Relaxed structures: Fm-3m Mg2Si(110) on F-43m InSb(110)

1 cell of Mg2Si(110) on 1 of InSb(110), with [1-10] along [1-10]; the film is strained by +3.2% and +3.2% in the plane and −1.3% along its normal. The learned potential PET-MAD placed the film on the substrate, for up to three pairs of terminations. DFT then relaxed up to 6 Å on each side of the interface, with the rest of the substrate held and the rest of the film rigid, and the same atoms of each slab alone.

The interface (10 In, 20 Mg, 10 Sb and 10 Si atoms), relaxed in r2SCAN+rVV10:
50
Lattice="4.6157 0 0 0 6.5275 0 0 0 57.6" pbc="T T F"
Sb 0 5.098 7.25
In 2.305 3.734 8.068
Sb 2.314 1.583 9.845
In 0.006 6.472 9.751
In 2.308 3.264 12.12
Sb 0 4.896 12.12
In 0 0 14.428
Sb 2.308 1.632 14.428
In 2.308 3.264 16.735
Sb 0 4.896 16.735
In 0 0 19.043
Sb 2.308 1.632 19.043
In 2.308 3.264 21.351
Sb 0 4.896 21.351
In 0 0 23.659
Sb 2.308 1.632 23.659
In 2.306 3.305 25.915
Sb 4.614 4.92 25.974
In 4.614 0.009 28.302
Sb 2.306 1.741 28.265
Mg 2.305 3.57 30.478
Si 4.613 5.206 30.617
Mg 2.305 0.184 30.742
Mg 4.613 0.36 32.789
Si 2.304 1.978 32.771
Mg 4.612 3.555 32.769
Mg 2.304 0.318 34.975
Mg 2.303 3.604 34.977
Si 4.611 5.218 34.972
Mg 4.611 0.336 37.184
Si 2.303 1.957 37.185
Mg 4.61 3.579 37.185
Mg 2.302 0.316 39.39
Mg 2.304 3.599 39.39
Si 4.611 5.221 39.39
Mg 4.611 0.336 41.595
Si 2.303 1.957 41.596
Mg 4.61 3.579 41.596
Mg 2.302 0.316 43.801
Mg 2.304 3.599 43.8
Si 4.611 5.221 43.801
Mg 4.611 0.336 46.006
Si 2.303 1.957 46.006
Mg 4.61 3.579 46.006
Mg 2.304 0.337 48.219
Mg 2.304 3.579 48.219
Si 4.611 5.221 48.259
Mg 4.611 0.496 50.287
Mg 4.612 3.409 50.281
Si 2.304 1.958 50.403

The strained slab of Fm-3m Mg2Si(110) alone (20 Mg and 10 Si atoms), relaxed in r2SCAN+rVV10:
30
Lattice="4.6157 0 0 0 6.5275 0 0 0 33.6" pbc="T T F"
Si 4.61 5.223 6.902
Mg 2.303 0.146 7.032
Mg 2.301 3.763 7.024
Si 2.3 1.96 9.049
Mg 4.611 0.316 9.092
Mg 4.609 3.603 9.091
Mg 2.302 0.299 11.291
Mg 2.3 3.615 11.289
Si 4.61 5.222 11.32
Mg 4.608 0.337 13.479
Si 2.299 1.959 13.479
Mg 4.606 3.581 13.479
Mg 2.299 0.318 15.685
Mg 2.3 3.601 15.684
Si 4.607 5.223 15.685
Mg 4.608 0.337 17.889
Si 2.299 1.959 17.89
Mg 4.606 3.581 17.89
Mg 2.299 0.318 20.095
Mg 2.3 3.601 20.095
Si 4.607 5.223 20.095
Mg 4.608 0.337 22.3
Si 2.299 1.959 22.3
Mg 4.606 3.581 22.301
Mg 2.3 0.339 24.514
Mg 2.301 3.581 24.513
Si 4.607 5.223 24.553
Mg 4.607 0.498 26.581
Mg 4.608 3.411 26.576
Si 2.3 1.96 26.698
